Relaxed structures: amorphous SiO2/HfO2 with an oxide layer of 75% Sr and 25% U

Each slab has the added oxide between SiO2 below and HfO2 above. Learned potentials melted, quenched and relaxed it. DFT then relaxed only its middle, for up to 12 steps.

A slab (Hf24O108Si24Sr6U2), relaxed in r2SCAN:
164
Lattice="10.5 0 0 0 10.5 0 0 0 30" pbc="T T F"
O 7.506 3.908 5.358
O 5.923 6.235 5.548
O 10.264 2.8 5.636
Si 8.931 3.667 6.144
Si 6.281 4.722 6.119
O 4.933 3.802 6.191
O 3.517 6.931 6.177
O 5.306 8.948 6.19
O 1.143 0.468 6.266
O 2.437 2.69 6.272
Si 5.055 7.336 6.413
O 4.754 1.205 6.483
O 9.44 5.187 6.454
Si 0.943 2.064 6.551
O 1.452 8.335 6.672
Si 3.985 2.627 6.82
O 1.377 5.684 6.997
Si 4.836 10.209 7.148
Si 2.263 7.018 7.18
Si 1.723 9.815 7.25
O 8.547 2.899 7.527
O 6.855 5.044 7.608
O 3.308 9.922 7.576
Si 10.419 5.594 7.675
O 5.298 7.05 8.001
O 0.447 2.175 8.12
O 3.798 2.827 8.425
O 10.167 6.987 8.452
O 5.816 10.239 8.454
Si 6.586 6.3 8.593
Si 9.658 3 8.706
O 7.691 7.498 8.658
O 1.031 9.946 8.672
O 2.628 7.058 8.76
O 10.247 4.505 8.858
Si 9.059 7.507 9.512
O 6.262 2.482 9.721
Si 4.601 2.42 9.789
Si 5.067 10.082 9.939
O 8.949 2.33 9.974
O 4.132 0.894 10.065
O 6.332 5.788 10.084
O 4.168 8.761 10.061
O 9.546 8.924 10.08
Si 0.543 9.579 10.142
Si 2.933 7.727 10.215
Si 7.545 2.632 10.707
O 1.553 8.447 10.722
O 8.762 6.558 10.82
O 0.461 0.353 11.079
O 4.236 3.295 11.073
O 6.091 10.132 11.196
Si 7.45 5.684 11.251
O 7.755 4.104 11.359
O 3.284 6.672 11.396
O 7.426 1.704 12.044
O 0.609 2.684 12.296
Si 6.332 0.562 12.514
Si 0.717 1.109 12.492
O 6.837 6.225 12.626
Si 4.344 3.044 12.692
O 4.99 1.467 12.93
O 2.192 0.613 13.046
Si 3.141 6.957 13.017
O 9.852 5.051 13.192
O 2.976 3.491 13.305
O 5.57 4.001 13.255
O 3.108 8.552 13.262
O 10.158 0.615 13.6
O 1.839 6.212 13.646
Hf 0.985 4.087 13.675
Sr 10.092 7.303 13.685
O 6.918 10.126 13.674
Si 5.825 5.563 13.771
O 4.436 6.362 13.831
Sr 8.101 3.584 13.955
U 3.212 10.277 14.637
O 10.08 2.935 15.009
O 6.7 5.465 15.077
O 9.165 9.351 15.2
Si 7.601 9.879 15.209
O 4.858 10.418 15.533
Hf 10.005 0.935 15.557
O 3.773 2.133 15.578
O 1.54 0.728 15.745
O 7.879 0.962 15.676
O 1.711 4.004 15.656
O 10.231 6.015 15.856
O 2.865 8.809 15.918
O 6.775 8.831 16.083
Sr 2.203 6.393 16.355
Sr 7.935 6.833 16.677
Hf 10.179 4.287 16.828
Sr 5.97 2.028 16.892
U 2.462 2.506 16.946
O 8.14 3.792 17.021
O 0.156 2.172 17.398
Sr 4.761 9.134 17.684
O 3.813 3.717 17.911
O 1.318 4.439 18.029
O 3.376 0.969 18.067
O 9.436 5.508 18.449
O 6.315 0.242 18.455
O 6.577 5.957 18.577
O 9.848 10.495 18.591
O 2.874 6.45 18.704
Hf 7.686 4.219 18.932
O 6.279 2.869 19.288
Hf 10.462 1.76 19.387
O 2.792 9.261 19.43
Hf 2.799 4.543 19.51
O 1.914 2.485 19.624
O 9.011 2.919 19.759
Hf 2.869 0.621 20.009
O 8.383 7.845 19.951
Hf 6.501 1.089 20.13
O 0.612 7.867 20.135
O 4.953 8.02 20.095
Hf 9.953 6.233 20.211
Hf 9.739 9.388 20.161
Hf 6.555 6.933 20.266
Hf 3 7.516 20.317
O 0.885 0.219 20.697
O 1.174 5.269 20.7
O 4.293 5.396 20.689
O 8.043 5.37 20.742
O 8.159 0.071 20.779
O 4.683 0.416 20.755
O 2.837 1.427 22.38
O 6.338 1.431 22.38
O 9.838 1.425 22.381
O 2.836 6.674 22.364
O 6.334 6.678 22.364
O 9.84 6.674 22.367
O 2.837 4.144 22.565
O 6.339 4.149 22.567
O 9.841 4.145 22.563
O 2.837 9.399 22.572
O 6.339 9.403 22.575
O 9.837 9.399 22.571
Hf 1.09 5.261 22.846
Hf 4.587 5.261 22.846
Hf 8.091 5.261 22.844
Hf 1.087 0.013 22.863
Hf 4.588 0.013 22.862
Hf 8.089 0.015 22.865
Hf 2.838 2.676 23.963
Hf 6.339 2.679 23.962
Hf 9.84 2.679 23.962
Hf 2.836 7.92 23.953
Hf 6.337 7.921 23.953
Hf 9.837 7.922 23.955
O 1.091 1.379 24.339
O 4.589 1.379 24.338
O 8.089 1.381 24.339
O 1.091 6.625 24.323
O 4.586 6.624 24.321
O 8.086 6.626 24.317
O 1.088 3.823 24.381
O 4.587 3.822 24.379
O 8.091 3.824 24.377
O 1.085 9.067 24.385
O 4.586 9.065 24.383
O 8.088 9.067 24.386

A slab (Hf24O108Si24Sr6U2), relaxed in r2SCAN:
164
Lattice="10.5 0 0 0 10.5 0 0 0 30" pbc="T T F"
O 0.204 5.249 5.488
O 2.096 7.242 5.621
O 9.776 2.42 5.742
O 10 7.893 5.843
O 7.37 8.236 5.826
O 7.091 1.838 5.888
O 4.869 7.239 5.957
O 8.949 10.359 5.952
Si 0.604 6.722 6.108
Si 10.411 3.842 6.325
Si 8.625 1.405 6.374
Si 8.78 8.806 6.425
O 4.255 3.054 6.493
Si 3.409 7.758 6.466
O 3.461 9.398 6.49
Si 6.324 7.329 6.679
Si 5.748 2.313 6.776
O 1.421 3.504 6.907
O 7.015 5.874 6.868
O 9.135 4.276 7.237
O 5.224 0.851 7.297
Si 2.862 2.906 7.414
Si 3.783 0.12 7.521
O 2.651 1.291 7.484
O 6.499 3.457 7.648
Si 7.624 4.631 7.692
O 0.657 6.54 7.726
O 3.221 7.095 7.944
O 8.755 1.414 8.018
O 6.136 8.044 8.142
O 8.639 8.682 8.073
Si 1.826 6.92 8.767
O 3.176 3.6 8.873
Si 7.291 8.768 9.032
O 3.758 9.966 8.982
O 7.843 4.937 9.255
O 7.026 10.352 9.28
O 1.61 8.388 9.416
Si 8.16 1.007 9.489
O 1.967 5.777 9.868
O 7.448 2.36 10.093
Si 2.648 4.35 10.218
Si 2.744 9.436 10.16
O 7.678 8.085 10.386
Si 7.807 3.876 10.491
O 9.188 0.527 10.6
Sr 10.076 8.84 10.704
O 1.845 0.005 10.89
O 1.475 3.543 11.003
O 3.951 4.593 11.137
O 9.239 3.965 11.243
O 3.527 8.484 11.263
O 6.6 4.361 11.474
Si 0.193 3.815 12.021
Si 5.107 4.116 12.181
Sr 7.08 6.868 12.198
O 1.274 7.695 12.276
O 9.306 7.256 12.5
O 4.779 2.632 12.678
Si 2.759 8.269 12.735
O 0.461 5.197 12.827
Sr 8.69 1.139 12.923
Sr 2.29 1.252 12.952
O 0.143 2.595 13.023
Si 0.192 6.785 13.092
O 5.293 5.34 13.279
O 3.322 6.962 13.572
O 2.696 9.551 13.621
O 7.104 2.588 14.082
O 5.68 7.861 14.088
O 6.859 10.248 14.214
Si 4.706 6.536 14.258
O 10.161 0.491 14.694
U 5.588 1.724 14.703
O 0.329 6.983 14.68
O 4.13 0.705 15.083
Si 6.533 8.92 15.11
O 4.216 3.31 15.214
O 7.831 7.898 15.363
O 4.797 6.033 15.763
Si 0.747 7.516 16.175
Sr 10.321 4.316 16.252
O 1.095 9.086 16.295
O 5.881 9.288 16.512
U 10.346 0.611 16.572
O 1.241 2.22 16.583
O 6.215 2.68 16.634
O 1.809 6.37 16.644
Hf 4.906 4.286 16.714
Si 8.246 7.121 16.707
O 7.911 5.528 16.863
O 8.965 2.282 17.009
O 9.845 7.172 16.985
Sr 3.497 9.398 17.077
O 8.769 9.992 17.092
O 3.467 4.144 18.124
O 7.496 7.627 18.101
O 3.451 1.079 18.282
Hf 7.366 2.43 18.335
O 4.11 7.262 18.325
O 0.715 0.712 18.511
O 0.924 4.349 18.503
O 6.096 0.726 18.558
Hf 2.05 2.418 18.567
O 6.037 4.283 18.561
Hf 2.413 6.103 18.638
Hf 7.455 9.695 18.706
O 1.394 7.763 18.78
Hf 7.506 5.704 19.011
O 8.519 3.897 19.258
O 8.409 1.028 19.419
O 9.148 9.196 19.758
Hf 4.625 0.864 19.964
O 9.166 6.197 19.967
Hf 10.277 4.381 20.137
Hf 0.021 7.782 20.135
O 3.831 9.523 20.084
Hf 10.163 0.497 20.201
Hf 4.708 4.152 20.181
Hf 4.734 7.78 20.152
O 3.425 2.593 20.274
O 0.668 2.454 20.431
O 3.659 5.878 20.354
O 6.383 9.119 20.374
O 6.075 2.512 20.535
O 6.255 6.026 20.543
O 1.07 5.924 20.614
O 0.958 9.519 20.727
O 10.297 0.71 22.25
O 10.296 4.208 22.247
O 5.046 7.708 22.249
O 10.295 7.714 22.249
O 5.046 0.709 22.251
O 5.046 4.209 22.253
O 2.325 0.713 22.444
O 7.575 0.706 22.45
O 2.325 4.212 22.446
O 7.573 4.205 22.446
O 2.324 7.714 22.442
O 7.574 7.71 22.448
Hf 1.21 2.462 22.733
Hf 6.459 2.456 22.736
Hf 1.21 5.964 22.73
Hf 6.46 5.958 22.735
Hf 1.207 9.463 22.73
Hf 6.459 9.459 22.735
Hf 3.793 0.71 23.836
Hf 9.047 0.708 23.838
Hf 3.796 4.211 23.837
Hf 9.047 4.207 23.833
Hf 3.794 7.712 23.833
Hf 9.046 7.711 23.836
O 5.09 2.459 24.209
O 10.341 2.462 24.206
O 5.092 5.963 24.209
O 10.342 5.963 24.203
O 5.085 9.459 24.203
O 10.338 9.463 24.205
O 2.648 2.463 24.262
O 7.9 2.459 24.263
O 2.65 5.964 24.257
O 7.902 5.958 24.258
O 2.643 9.463 24.26
O 7.895 9.459 24.268

A slab (Hf24O108Si24Sr6U2), relaxed in r2SCAN:
164
Lattice="10.5 0 0 0 10.5 0 0 0 29" pbc="T T F"
O 7.592 0.254 5.041
O 5.003 0.852 5.032
O 8.409 8.034 5.046
O 2.281 0.068 5.318
O 10.147 10.115 5.267
O 7.334 5.437 5.418
O 4.732 4.597 5.481
O 6.743 2.852 5.587
Si 8.635 9.6 5.569
Si 6.46 1.243 5.701
Si 3.574 0.929 5.83
O 3.147 2.494 5.785
O 2.041 4.934 5.755
O 9.927 5.965 5.851
Si 8.407 6.592 5.877
Si 6.264 4.363 6.036
Si 3.355 4.049 6.169
Si 0.918 10.482 6.216
Si 0.693 5.272 6.622
O 0.814 1.424 6.938
O 8.428 9.501 7.178
O 3.861 0.274 7.305
O 6.341 0.931 7.294
O 0.218 3.897 7.287
O 7.872 6.981 7.369
O 0.94 9.397 7.42
O 5.873 8.886 7.485
O 6.105 4.55 7.668
O 3.555 4.084 7.795
O 1.153 6.205 7.85
Si 7.405 8.448 7.873
Si 5.293 10.36 7.946
Si 0.314 2.493 8.028
O 9.287 2.164 8.421
Si 4.897 4.13 8.709
Si 0.584 9.408 9.012
O 5.301 2.688 9.345
O 9.742 10.248 9.327
O 1.128 2.66 9.437
Si 1.149 6.525 9.437
O 7.593 8.497 9.482
O 5.055 10.354 9.525
Si 9.035 1.141 9.642
O 0.316 7.938 9.562
O 2.711 6.925 9.763
O 5.247 7.58 9.859
O 1.775 10.079 9.907
O 7.467 1.1 9.956
O 4.701 5.108 9.961
Si 4.111 6.575 10.424
Si 6.318 2.149 10.483
O 0.534 5.531 10.476
Si 6.62 7.938 10.651
O 9.824 1.67 10.998
Si 0.778 2.509 11.032
Si 5.111 10.273 11.129
O 7.072 3.336 11.23
Si 2.159 10.47 11.421
O 7.26 6.746 11.503
O 5.513 1.263 11.596
O 2.06 1.592 11.572
O 6.193 9.187 11.654
O 3.66 9.918 11.766
O 4.213 6.585 12.018
O 0.525 3.489 12.269
Sr 9.863 6.237 12.406
O 4.544 4.006 12.511
U 6.166 4.927 12.483
O 1.201 9.858 12.548
O 7.962 4.783 13.07
Sr 8.816 2.417 13.16
Sr 2.506 3.518 13.733
O 6.284 2.719 14.015
Sr 3.883 7.683 14.055
O 5.801 6.001 14.227
O 0.727 7.977 14.198
Si 1.005 9.555 14.159
O 10.355 0.075 14.703
O 10.008 5.305 14.708
O 2.425 9.823 14.999
O 2.841 5.563 15.17
O 3.853 2.021 15.286
O 9.839 2.823 15.504
O 7.717 0.925 15.607
O 7.2 7.919 15.7
U 5.925 2.385 15.798
O 7.651 4.3 15.809
Si 9.301 4.343 15.771
Hf 6.533 6.088 16.106
Sr 0.813 6.692 16.167
O 5.239 0.07 16.274
Hf 3.166 0.525 16.544
Hf 9.801 1.011 16.458
O 4.998 4.416 16.468
Si 3.772 5.514 16.493
Hf 7.049 9.688 16.466
O 4.685 6.879 16.554
O 1.175 0.833 17.122
O 9.759 4.993 17.206
O 8.981 9.724 17.309
O 6.322 2.226 17.678
O 2.763 5.49 17.765
O 3.409 2.031 17.913
O 7.335 5.964 18.102
O 9.014 2.042 18.188
O 3.513 9.511 18.229
O 6.752 9.352 18.456
O 0.474 7.023 18.771
Hf 9.39 5.708 19.012
Hf 8.769 9.353 19.29
Sr 0.759 2.17 19.385
Hf 7.438 2.304 19.42
O 0.149 9.988 19.421
Hf 4.226 2.387 19.584
O 5.652 3.831 19.613
Hf 1.949 5.726 19.575
Hf 1.938 9.324 19.604
Hf 5.12 9.4 19.554
O 0.349 4.551 19.68
O 5.611 0.91 19.822
Hf 6.341 5.723 19.785
O 5.407 7.446 19.884
O 8.164 4.227 20.074
O 8.478 7.441 20.057
O 2.925 0.531 20.19
O 8.253 0.56 20.183
O 2.989 3.978 20.155
O 2.766 7.576 20.166
O 1.687 2.309 21.762
O 6.936 2.312 21.773
O 1.685 5.813 21.766
O 6.932 5.815 21.779
O 1.683 9.304 21.762
O 6.93 9.308 21.775
O 4.216 2.308 21.963
O 9.463 2.31 21.967
O 4.215 5.809 21.96
O 9.461 5.81 21.967
O 4.212 9.306 21.968
O 9.459 9.306 21.971
Hf 3.103 0.557 22.245
Hf 3.101 4.058 22.245
Hf 3.098 7.556 22.248
Hf 8.351 0.558 22.257
Hf 8.349 4.059 22.26
Hf 8.345 7.558 22.262
Hf 0.441 2.306 23.351
Hf 5.686 2.307 23.357
Hf 0.436 5.807 23.353
Hf 5.68 5.807 23.36
Hf 0.439 9.304 23.352
Hf 5.684 9.306 23.36
O 1.734 0.555 23.716
O 6.981 0.56 23.728
O 1.734 4.054 23.719
O 6.98 4.055 23.734
O 1.734 7.56 23.726
O 6.981 7.562 23.74
O 4.539 0.559 23.779
O 9.794 0.558 23.78
O 4.537 4.06 23.777
O 9.793 4.06 23.781
O 4.537 7.554 23.779
O 9.792 7.555 23.784

A slab (Hf24O108Si24Sr6U2), relaxed in r2SCAN:
164
Lattice="10.5 0 0 0 10.5 0 0 0 30" pbc="T T F"
O 1.678 7.81 5.463
O 2.26 10.498 5.696
O 1.025 2.388 5.905
O 9.948 6.637 5.928
O 1.518 5.007 5.96
O 4.038 8.484 6.115
O 7.526 5.428 6.234
Si 1.042 6.544 6.244
Si 2.509 8.99 6.221
Si 2.102 1.363 6.571
O 3.497 2.172 6.561
O 5.747 3.474 6.635
O 5.216 6.1 6.595
O 5.687 0.768 6.721
Si 0.705 3.779 6.68
O 9.637 4.157 6.654
Si 9.001 5.64 6.782
Si 6.244 4.941 7.081
Si 4.938 7.596 7.123
Si 4.978 2.168 7.175
O 6.199 8.6 7.395
O 1.365 6.654 7.843
O 2.074 9.091 7.773
Si 6.011 10.142 7.862
O 1.629 1.094 8.119
O 0.963 3.523 8.282
O 8.922 6.267 8.274
O 7.383 0.137 8.53
O 4.189 7.248 8.491
O 9.574 1.588 8.579
O 6.573 4.87 8.688
O 4.911 2.234 8.818
Si 1.471 7.997 8.769
Si 0.591 2.062 8.922
O 4.709 10.22 8.888
O 10.448 8.305 9.196
Si 8.236 1.189 9.398
O 7.517 2.602 9.589
Si 9.345 7.155 9.564
Si 6.905 4.01 10.021
Si 3.893 7.235 10.106
O 2.288 7.736 10.14
O 8.093 7.918 10.299
Si 4.71 2.303 10.401
Si 4.34 10.137 10.446
O 0.868 2.126 10.498
O 2.758 10.486 10.73
O 8.68 0.503 10.776
O 9.964 6.21 10.762
O 4.591 8.571 10.829
O 3.222 2.529 10.942
O 5.595 3.575 10.911
O 5.259 0.881 10.991
O 4.077 5.959 10.97
O 7.836 4.788 11.051
Si 2.003 1.323 11.398
Si 9.007 5.509 11.914
Si 8.095 8.236 11.907
O 0.641 0.322 12.03
Si 9.503 0.253 12.158
O 6.789 9.089 12.332
O 9.397 9.096 12.361
Sr 1.838 8.747 12.639
O 8.231 6.797 12.68
Sr 4.219 4.453 12.822
O 4.248 10.036 12.909
O 2.46 1.502 13.006
O 9.702 4.688 13.057
Si 5.459 8.96 13.232
O 8.917 1.148 13.325
O 4.985 7.393 13.367
Si 3.821 0.969 13.797
O 4.938 2.102 13.783
Sr 0.199 2.595 14.143
O 2.727 7.811 14.843
O 5.729 9.245 14.812
Sr 6.96 1.128 14.967
O 3.419 0.339 15.202
O 4.471 5.297 15.201
Sr 9.056 5.953 15.237
O 8.365 9.589 15.381
O 1.209 5.498 15.546
U 4.653 7.423 15.477
O 2.079 2.922 15.723
O 0.652 0.474 15.783
O 10.405 7.921 16.006
O 9.77 3.753 16.118
O 6.792 3.552 16.154
O 6.515 6.879 16.431
Hf 1.566 7.061 16.517
Hf 2.334 1.181 16.723
Hf 4.884 4.053 16.743
U 9.613 9.852 16.725
O 8.602 1.3 16.906
O 4.397 2.163 17.085
Hf 1.052 4 17.133
O 3.688 7.296 17.135
Hf 8.312 3.123 17.46
O 3.204 4.649 17.919
O 8.414 5.811 17.89
Si 6.882 6.371 17.961
O 0.951 5.911 18.124
O 1.551 2.339 18.177
O 5.906 5.068 18.246
O 0.483 9.76 18.198
O 6.196 10.359 18.254
O 3.232 0.15 18.391
O 8.516 9.128 18.447
O 9.897 3.676 18.737
Hf 4.972 1.291 18.803
O 6.835 2.626 18.847
O 6.512 7.419 19.116
O 2.723 7.679 19.541
Hf 9.719 5.543 19.6
Hf 2.82 5.713 19.586
Hf 6.694 9.278 19.742
O 10.033 7.437 19.962
Hf 9.905 9.31 19.975
Hf 2.883 9.519 20.012
O 4.671 2.603 20.223
Hf 6.101 3.995 20.159
Sr 0.923 2.521 20.43
O 8 5.021 20.544
O 1.146 5.058 20.538
O 4.767 10.162 20.474
O 4.54 5.298 20.564
O 8.207 10.278 20.625
O 1.14 10.394 20.594
O 2.875 3.81 22.236
O 6.377 3.811 22.238
O 9.877 3.812 22.24
O 2.877 9.061 22.225
O 6.374 9.063 22.226
O 9.877 9.066 22.224
O 2.876 1.087 22.42
O 6.376 1.087 22.424
O 9.876 1.092 22.421
O 2.877 6.335 22.431
O 6.377 6.335 22.429
O 9.877 6.337 22.42
Hf 1.125 5.22 22.72
Hf 4.626 5.221 22.721
Hf 8.127 5.22 22.722
Hf 1.125 10.472 22.707
Hf 4.625 10.471 22.706
Hf 8.126 10.474 22.706
Hf 2.876 2.553 23.816
Hf 6.376 2.553 23.818
Hf 9.877 2.553 23.82
Hf 2.877 7.809 23.812
Hf 6.377 7.81 23.812
Hf 9.877 7.808 23.807
O 1.126 1.404 24.238
O 4.625 1.404 24.236
O 8.126 1.404 24.24
O 1.127 3.846 24.192
O 4.625 3.846 24.191
O 8.125 3.846 24.194
O 1.122 6.659 24.242
O 4.627 6.659 24.245
O 8.13 6.66 24.242
O 1.125 9.099 24.178
O 4.624 9.1 24.179
O 8.123 9.099 24.175

A slab (Hf24O108Si24Sr6U2), relaxed in r2SCAN:
164
Lattice="10.5 0 0 0 10.5 0 0 0 30" pbc="T T F"
O 0.426 2.668 5.495
O 3.056 2.138 5.617
O 5.72 2.302 5.56
O 8.345 2.953 5.648
O 6.562 4.777 6.126
Si 6.883 3.196 6.255
Si 4.426 1.811 6.408
Si 9.728 3.36 6.356
Si 1.737 2.535 6.451
O 10.031 4.957 6.481
O 4.343 6.039 6.45
O 3.531 8.483 6.529
O 1.696 6.511 6.629
O 4.562 0.267 6.785
Si 3.181 6.99 7.03
O 1.871 3.975 7.22
Si 5.746 5.693 7.175
Si 0.891 5.282 7.321
O 1.403 1.349 7.527
O 6.633 6.939 7.663
Si 4.098 9.515 7.651
O 4.299 2.592 7.832
O 6.863 2.815 7.85
O 9.836 2.84 7.91
O 9.449 0.381 8.385
Si 0.095 1.511 8.483
O 5.412 4.876 8.536
O 5.341 8.984 8.54
Si 5.512 3.273 8.65
O 3.284 7.019 8.665
O 7.892 8.933 8.712
O 2.936 9.624 8.803
O 0.522 5.616 8.859
Si 6.588 8.017 8.867
Si 8.575 10.108 9.529
Si 2.701 8.248 9.578
O 1.121 8.23 9.821
O 0.56 1.773 10.021
O 5.613 2.58 10.116
O 7.401 0.545 10.167
O 6.501 7.3 10.284
Si 0.58 5.567 10.473
O 9.457 9.421 10.712
Si 6.207 1.306 10.94
O 3.552 8.438 10.91
O 10.462 4.17 11.033
O 2.118 5.771 10.952
Si 0.088 8.324 11.064
O 10.135 6.737 11.167
O 4.935 0.337 11.364
Si 0.239 2.587 11.395
O 4.702 6.045 11.704
Si 6.039 7.006 11.836
Si 4.385 9.385 11.913
O 9.347 2.013 11.981
Si 3.19 5.861 12.196
O 6.743 1.884 12.363
O 5.617 8.505 12.393
O 0.846 8.796 12.403
O 1.456 2.505 12.47
O 7.144 6.392 12.742
O 3.051 4.485 13.025
Si 8.223 1.731 13.146
O 3.292 9.704 13.098
O 2.759 7.086 13.151
Sr 8.806 5.003 13.426
Si 2.099 8.549 13.427
O 8.3 0.217 13.691
Si 1.808 3.624 13.69
Sr 4.517 1.567 13.972
O 0.476 4.351 14.109
O 8.334 2.798 14.3
O 1.66 8.553 14.926
O 2.528 2.908 14.953
Si 7.62 10.272 15.148
O 6.083 0.215 15.242
O 5.274 7.548 15.204
O 7.866 8.647 15.168
O 7.402 5.095 15.563
O 5.065 2.835 15.873
Sr 10.216 2.548 16.06
U 6.795 7.023 16.127
Sr 10.19 8.905 16.188
O 8.637 0.296 16.319
O 1.075 0.484 16.373
Sr 3.206 7.51 16.417
Hf 3.406 3.795 16.723
Hf 6.59 3.702 16.836
O 2.029 5.287 16.768
O 4.953 5.336 16.928
O 8.562 6.916 17.084
O 7.989 2.491 17.427
Sr 5.037 0.597 17.482
O 2.775 2.203 17.732
O 3.056 9.44 17.941
O 6.025 7.62 18.004
Hf 1.587 0.518 18.18
O 10.28 4.508 18.446
O 10.206 9.81 18.442
Hf 8.63 0.765 18.483
O 10.472 1.851 18.519
O 5.541 2.865 18.513
O 7.012 5.01 18.537
O 6.968 10.148 18.509
O 3.379 4.44 18.806
Hf 1.606 5.593 18.762
Hf 8.856 5.927 18.895
Hf 4.937 5.963 19.017
O 3.075 7.021 18.968
O 0.208 7.078 18.969
O 3.427 0.661 19.571
Hf 3.49 8.928 19.947
O 8.394 7.476 20.038
Hf 6.751 8.785 20
O 8.432 2.147 20.056
U 3.529 2.575 20.132
Hf 10.287 3.204 20.078
Hf 6.817 3.391 20.093
Hf 10.175 8.7 20.107
O 5.14 7.49 20.301
O 1.6 2.174 20.413
O 1.558 9.53 20.441
O 8.643 4.659 20.542
O 8.611 9.98 20.519
O 1.349 4.747 20.554
O 5.259 4.744 20.586
O 5.176 9.913 20.586
O 5.263 2.117 20.826
O 3.353 3.52 22.209
O 6.861 3.518 22.212
O 10.351 3.52 22.212
O 3.352 8.772 22.202
O 6.856 8.767 22.204
O 10.351 8.772 22.201
O 3.355 0.798 22.398
O 6.854 0.795 22.393
O 10.351 0.798 22.396
O 3.35 6.045 22.405
O 6.853 6.044 22.404
O 10.349 6.046 22.404
Hf 1.599 4.931 22.695
Hf 5.101 4.933 22.696
Hf 8.601 4.927 22.699
Hf 1.601 10.184 22.682
Hf 5.103 10.181 22.686
Hf 8.602 10.178 22.682
Hf 3.354 2.267 23.791
Hf 6.854 2.26 23.791
Hf 10.351 2.263 23.791
Hf 3.349 7.52 23.788
Hf 6.852 7.517 23.791
Hf 10.35 7.519 23.788
O 1.602 1.117 24.211
O 5.106 1.117 24.214
O 8.6 1.112 24.212
O 1.603 3.558 24.166
O 5.101 3.559 24.166
O 8.602 3.555 24.174
O 1.599 6.37 24.219
O 5.101 6.372 24.218
O 8.599 6.368 24.221
O 1.598 8.811 24.154
O 5.098 8.813 24.16
O 8.602 8.81 24.16

A slab (Hf24O108Si24Sr6U2), relaxed in r2SCAN:
164
Lattice="10.5 0 0 0 10.5 0 0 0 30" pbc="T T F"
O 8.34 2.939 5.456
O 9.342 5.638 5.695
O 2.795 9.296 5.886
O 4.373 0.968 6.044
O 0.24 7.899 6.019
O 0.444 3.66 6.054
Si 9.357 4.074 6.142
O 2.63 5.498 6.16
O 7.881 7.636 6.416
O 5.598 9.187 6.466
O 5.832 3.13 6.584
Si 9.432 7.019 6.563
Si 4.148 9.952 6.591
O 2.979 3.093 6.661
Si 1.805 4.212 6.786
O 5.072 6.774 6.754
Si 1.552 8.604 6.759
Si 4.413 2.364 6.892
Si 7.42 2.819 6.864
Si 6.339 7.835 7.03
Si 3.541 6.37 7.209
O 8.438 3.956 7.54
O 2.469 7.542 7.623
O 0.802 9.751 7.622
O 7.462 1.465 7.797
O 9.897 6.681 8.103
O 1.189 4.68 8.243
O 3.784 10.035 8.184
O 4.423 2.023 8.481
O 3.766 5.393 8.483
O 6.7 7.83 8.608
O 9.77 1.144 8.848
Si 0.62 0.262 8.862
O 1.883 1.278 8.862
Si 3.447 0.871 9.045
Si 0.252 5.694 9.104
Si 8.202 1.289 9.252
O 7.986 2.759 9.985
O 9.874 4.673 9.96
O 7.426 5.582 10.003
O 0.811 6.942 10.019
Si 6.618 6.993 10.001
O 7.699 0.021 10.107
Si 4.136 5.323 10.051
O 0.809 9.72 10.102
O 5.052 6.653 10.253
Si 8.389 4.293 10.436
O 3.632 0.453 10.594
O 4.922 4.038 10.633
Si 0.331 8.308 10.827
O 9.223 8.421 10.79
O 2.836 5.615 10.942
O 6.813 8.139 11.133
Si 7.942 9.31 11.194
Sr 3.372 8.357 11.251
O 8.48 4.278 12.041
O 4.985 1.902 12.207
Si 4.901 3.486 12.198
O 1.056 8.281 12.223
Si 3.91 0.664 12.282
Si 2.772 5.527 12.617
O 4.56 9.765 12.701
O 8.029 9.898 12.672
O 3.547 4.075 12.853
O 7.693 1.962 12.972
O 2.634 1.064 13.133
O 6.12 4.068 13.087
Si 7.664 3.56 13.24
O 1.306 5.297 13.159
O 3.525 6.815 13.181
Si 7.795 0.565 13.794
Sr 1.464 2.975 13.849
Sr 0.944 7.318 14.417
O 8.273 3.978 14.643
Sr 5.071 8.213 14.631
O 6.589 0.173 14.813
O 9.043 0.699 14.821
O 6.529 6.332 15.502
O 3.302 3.214 15.7
O 2.869 8.732 15.716
O 0.533 3.926 15.821
Sr 3.117 0.774 16.279
Hf 9.195 3.839 16.405
Sr 5.592 4.225 16.391
O 2.25 6.259 16.536
O 8.459 9.075 16.485
O 7.396 2.322 16.623
U 7.892 0.417 16.705
O 9.256 5.822 16.87
Hf 7.49 7.145 16.948
Si 2.274 7.855 16.948
O 9.89 1.942 17.114
Hf 2.238 4.214 17.059
O 0.71 8.331 17.142
O 5.906 8.512 17.101
O 1.891 2.188 17.845
O 3.929 4.331 18.21
O 3.123 8.114 18.295
O 6.67 0.24 18.417
O 6.93 5.891 18.381
O 3.897 0.253 18.549
O 9.161 0.134 18.604
O 8.951 3.85 18.58
O 0.89 4.44 18.654
O 8.734 7.597 18.811
Hf 5.094 9.145 18.777
U 0.158 2.1 18.918
Hf 9.902 5.786 18.889
Hf 10.334 8.892 18.927
O 1.13 10.42 19.218
O 6.193 2.897 19.402
O 0.86 7.185 19.639
O 4.975 7.262 19.646
Hf 4.566 3.912 20.021
Hf 7.841 0.085 20.201
Hf 2.767 0.525 20.185
Hf 7.688 3.787 20.219
Hf 6.895 6.922 20.216
Hf 2.912 7.253 20.191
O 6.55 9.025 20.277
O 1.115 2.103 20.503
O 8.769 2.009 20.597
O 8.833 5.568 20.612
O 3.844 2.144 20.719
O 6.16 5.13 20.746
O 3.541 9.175 20.705
O 9.241 9.272 20.735
O 3.471 5.481 20.772
O 2.456 0.308 22.37
O 7.707 0.307 22.359
O 2.456 3.806 22.369
O 7.708 3.806 22.359
O 2.458 7.305 22.37
O 7.709 7.306 22.359
O 4.982 0.302 22.564
O 10.234 0.301 22.561
O 4.982 3.802 22.564
O 10.235 3.803 22.559
O 4.982 7.301 22.562
O 10.236 7.303 22.557
Hf 9.121 2.052 22.844
Hf 9.121 5.553 22.844
Hf 9.122 9.052 22.843
Hf 3.869 2.052 22.856
Hf 3.869 5.551 22.855
Hf 3.87 9.052 22.854
Hf 6.458 0.301 23.946
Hf 6.458 3.801 23.946
Hf 6.458 7.301 23.945
Hf 1.204 0.301 23.952
Hf 1.204 3.801 23.952
Hf 1.204 7.301 23.951
O 2.498 2.055 24.328
O 7.751 2.054 24.316
O 2.498 5.552 24.327
O 7.751 5.554 24.314
O 2.499 9.054 24.326
O 7.75 9.053 24.314
O 0.058 2.052 24.372
O 5.311 2.051 24.377
O 0.057 5.553 24.373
O 5.311 5.552 24.377
O 0.057 9.051 24.374
O 5.311 9.051 24.377
